Relaxed surfaces of CsSeS (P-1)

Miller indices refer to the conventional cell with roughly a = 7.4 Å, b = 9.5 Å, c = 12.5 Å, alpha = 80.0°, beta = 82.5°, gamma = 73.4°. A slab's termination, or an adsorbate's site, needn't be the most stable one. Unless it was free, the lattice is the bulk crystal's, which may come from another functional.

A (10-1) slab (16 Cs, 16 S and 16 Se atoms), relaxed in r2SCAN+rVV10 with the first 24 atoms held:
48
Lattice="9.5436 0 0 4.2805 14.74 0 0 0 30.9437" pbc="T T F"
Se 9.22 3.142 12.703
S 5.645 4.543 12.796
Cs 7.11 12.973 13.546
Cs 6.447 1.194 13.686
Cs 3.796 7.36 13.742
Se 1.3 1.893 13.928
S 10.937 12.328 14.113
Se 4.329 3.851 14.426
S 6.697 9.37 14.419
Se 12.782 11.175 14.428
S 0.245 0.179 14.804
Cs 8.213 6.046 14.813
S 3.946 0.854 16.14
Cs 9.802 9.727 16.13
Se 5.233 4.598 16.516
S 11.318 6.403 16.525
Se 4.143 11.923 16.518
S 7.078 3.445 16.83
Se 7.171 13.88 17.016
Cs 4.675 8.413 17.202
Cs 11.568 14.579 17.258
Cs 1.362 2.8 17.398
S 12.37 11.23 18.148
Se 8.795 12.632 18.24
S 9.037 7.916 8.085
Se 10.833 6.787 8.483
Cs 7.709 5.648 10.184
S 6.492 12.064 10.305
Se 2.27 7.656 10.5
Cs 9.517 10.298 10.467
S 8.895 2.245 10.735
Cs 2.441 4.118 10.877
Se 5.42 10.24 10.885
Cs 13.251 13.559 11.588
S 10.36 7.169 12.106
Se 6.796 8.864 12.27
Se 11.218 6.909 18.674
S 7.655 8.604 18.837
Cs 4.764 2.214 19.356
Se 3.051 5.534 20.059
Cs 6.03 11.655 20.067
S 9.12 13.528 20.208
Se 6.201 8.117 20.444
Cs 8.498 5.475 20.477
S 1.98 3.709 20.639
Cs 10.306 10.125 20.759
Se 7.182 8.986 22.461
S 8.978 7.857 22.859

A (012) slab (16 Cs, 16 S and 16 Se atoms), relaxed in r2SCAN+rVV10 with the first 18 atoms held:
48
Lattice="7.4243 0 0 -3.6052 20.5793 0 0 0 26.9891" pbc="T T F"
S 1.064 5.704 11.627
Se 6.52 2.711 12.009
Cs 2.37 9.064 12.298
Se 0.972 12.246 12.418
Cs -2.348 18.802 12.37
Se 5.743 0.513 12.516
S -1.515 9.542 12.49
Se -1.35 11.724 12.697
S 3.698 0.629 13.345
S -1.33 15.509 13.644
Se 3.719 4.414 14.292
S 3.884 6.596 14.499
Se 4.05 15.625 14.473
Se 1.396 3.892 14.571
Cs 1.111 17.915 14.619
Cs -0.001 7.074 14.691
Se 3.273 13.426 14.98
S 1.305 10.434 15.362
Se 1.377 8.067 8.818
S 3.529 8.328 8.927
Se 3.215 17.008 8.904
Cs 1.759 20.345 8.928
Se -1.96 17.842 8.995
Cs -1.368 10.292 9.168
S -2.026 20.01 9.153
Se 0.782 5.866 9.441
S 6.039 3.035 9.906
S 1.488 11.999 10.286
Cs -0.09 14.991 10.344
Cs 2.406 2.698 10.607
S 2.24 17.399 10.847
Cs 4.938 6.109 11.122
Cs 3.752 14.291 11.335
Cs 6.041 1.847 15.654
Cs 4.855 10.029 15.867
S 3.947 19.318 16.142
Cs -0.038 13.44 16.382
Cs 2.459 1.147 16.645
S 0.881 4.139 16.703
S 3.753 13.103 17.083
Se 1.587 10.272 17.548
Cs 3.736 5.846 17.821
S 0.789 16.707 17.836
Se 0.723 18.875 17.994
S -1.16 7.81 18.062
Cs 4.429 16.372 18.061
Se 2.972 19.709 18.085
Se 0.992 8.071 18.171
